Relaxed structures: Sc2Rh6B

One point defect at a time was put into Sc2Rh6B: Rh vacancy; Sc-on-Rh antisite; B interstitial. The perfect cell has 36 atoms. Its lattice was held, and the atoms relaxed.

A neutral Rh vacancy in Sc2Rh6B (Fm-3m), 36-atom cell, relaxed in r2SCAN:
{"group": "P4mm", "cell": {"a": 7.965, "c": 7.965}, "sites": [["B", "1a", 0, 0, 0.0006], ["B", "1b", 0.5, 0.5, 0.0309], ["B", "2c", 0, 0.5, 0.4948], ["Rh", "1a", 0, 0, 0.258], ["Rh", "1a", 0, 0, 0.741], ["Rh", "1b", 0.5, 0.5, 0.7512], ["Rh", "2c", 0, 0.5, 0.2382], ["Rh", "2c", 0, 0.5, 0.754], ["Rh", "4e", 0, 0.2416, 0.4966], ["Rh", "4e", 0, 0.2589, 0.0003], ["Rh", "4f", 0.2441, 0.5, 0.9968], ["Rh", "4f", 0.2612, 0.5, 0.504], ["Sc", "4d", 0.2485, 0.2485, 0.7497], ["Sc", "4d", 0.2554, 0.2554, 0.2491]]}

A neutral Rh vacancy in Sc2Rh6B (Fm-3m), 36-atom cell, relaxed in PBEsol:
{"group": "P4mm", "cell": {"a": 7.918, "c": 7.918}, "sites": [["B", "1a", 0, 0, 0.9999], ["B", "1b", 0.5, 0.5, 0.0319], ["B", "2c", 0, 0.5, 0.4951], ["Rh", "1a", 0, 0, 0.2578], ["Rh", "1a", 0, 0, 0.7401], ["Rh", "1b", 0.5, 0.5, 0.7517], ["Rh", "2c", 0, 0.5, 0.2378], ["Rh", "2c", 0, 0.5, 0.7546], ["Rh", "4e", 0, 0.2411, 0.4964], ["Rh", "4e", 0, 0.2592, 0.0002], ["Rh", "4f", 0.2433, 0.5, 0.9966], ["Rh", "4f", 0.2615, 0.5, 0.5043], ["Sc", "4d", 0.2486, 0.2486, 0.7496], ["Sc", "4d", 0.2557, 0.2557, 0.2492]]}

A neutral Sc-on-Rh antisite in Sc2Rh6B (Fm-3m), 36-atom cell, relaxed in r2SCAN:
{"group": "P4mm", "cell": {"a": 7.965, "c": 7.965}, "sites": [["B", "1a", 0, 0, 0.9983], ["B", "1b", 0.5, 0.5, 0.9747], ["B", "2c", 0, 0.5, 0.4995], ["Rh", "1a", 0, 0, 0.2582], ["Rh", "1a", 0, 0, 0.7422], ["Rh", "1b", 0.5, 0.5, 0.7279], ["Rh", "2c", 0, 0.5, 0.2415], ["Rh", "2c", 0, 0.5, 0.7596], ["Rh", "4e", 0, 0.2427, 0.5043], ["Rh", "4e", 0, 0.2591, 0.9984], ["Rh", "4f", 0.2446, 0.5, 0.0049], ["Rh", "4f", 0.2565, 0.5, 0.4974], ["Sc", "1b", 0.5, 0.5, 0.2719], ["Sc", "4d", 0.236, 0.236, 0.2502], ["Sc", "4d", 0.2503, 0.2503, 0.7512]]}

A neutral Sc-on-Rh antisite in Sc2Rh6B (Fm-3m), 36-atom cell, relaxed in PBEsol:
{"group": "P4mm", "cell": {"a": 7.918, "c": 7.918}, "sites": [["B", "1a", 0, 0, 0.9985], ["B", "1b", 0.5, 0.5, 0.9759], ["B", "2c", 0, 0.5, 0.4995], ["Rh", "1a", 0, 0, 0.2588], ["Rh", "1a", 0, 0, 0.7418], ["Rh", "1b", 0.5, 0.5, 0.7282], ["Rh", "2c", 0, 0.5, 0.2411], ["Rh", "2c", 0, 0.5, 0.7599], ["Rh", "4e", 0, 0.2421, 0.5041], ["Rh", "4e", 0, 0.2594, 0.9986], ["Rh", "4f", 0.2438, 0.5, 0.0043], ["Rh", "4f", 0.2567, 0.5, 0.4979], ["Sc", "1b", 0.5, 0.5, 0.2716], ["Sc", "4d", 0.2367, 0.2367, 0.2501], ["Sc", "4d", 0.2504, 0.2504, 0.7511]]}

A neutral B interstitial in Sc2Rh6B (Fm-3m), 36-atom cell, relaxed in r2SCAN:
{"group": "Cmmm", "cell": {"a": 11.264, "b": 11.264, "c": 7.965}, "sites": [["B", "2d", 0, 0, 0.5], ["B", "4h", 0.241, 0.5, 0.5], ["B", "4i", 0, 0.251, 0], ["Rh", "8n", 0, 0.2502, 0.257], ["Rh", "8o", 0.2475, 0.5, 0.2409], ["Rh", "8p", 0.128, 0.3802, 0], ["Rh", "8p", 0.133, 0.1246, 0], ["Rh", "8q", 0.1194, 0.3677, 0.5], ["Rh", "8q", 0.1242, 0.1272, 0.5], ["Sc", "4k", 0, 0, 0.2119], ["Sc", "4l", 0, 0.5, 0.2504], ["Sc", "8m", 0.25, 0.25, 0.2472]]}

A neutral B interstitial in Sc2Rh6B (Fm-3m), 36-atom cell, relaxed in PBEsol:
{"group": "Cmmm", "cell": {"a": 11.198, "b": 11.198, "c": 7.918}, "sites": [["B", "2d", 0, 0, 0.5], ["B", "4h", 0.2417, 0.5, 0.5], ["B", "4i", 0, 0.2507, 0], ["Rh", "8n", 0, 0.2501, 0.2575], ["Rh", "8o", 0.2477, 0.5, 0.2406], ["Rh", "8p", 0.1281, 0.3803, 0], ["Rh", "8p", 0.1331, 0.1242, 0], ["Rh", "8q", 0.1194, 0.3678, 0.5], ["Rh", "8q", 0.1243, 0.1281, 0.5], ["Sc", "4k", 0, 0, 0.2134], ["Sc", "4l", 0, 0.5, 0.2505], ["Sc", "8m", 0.25, 0.25, 0.247]]}
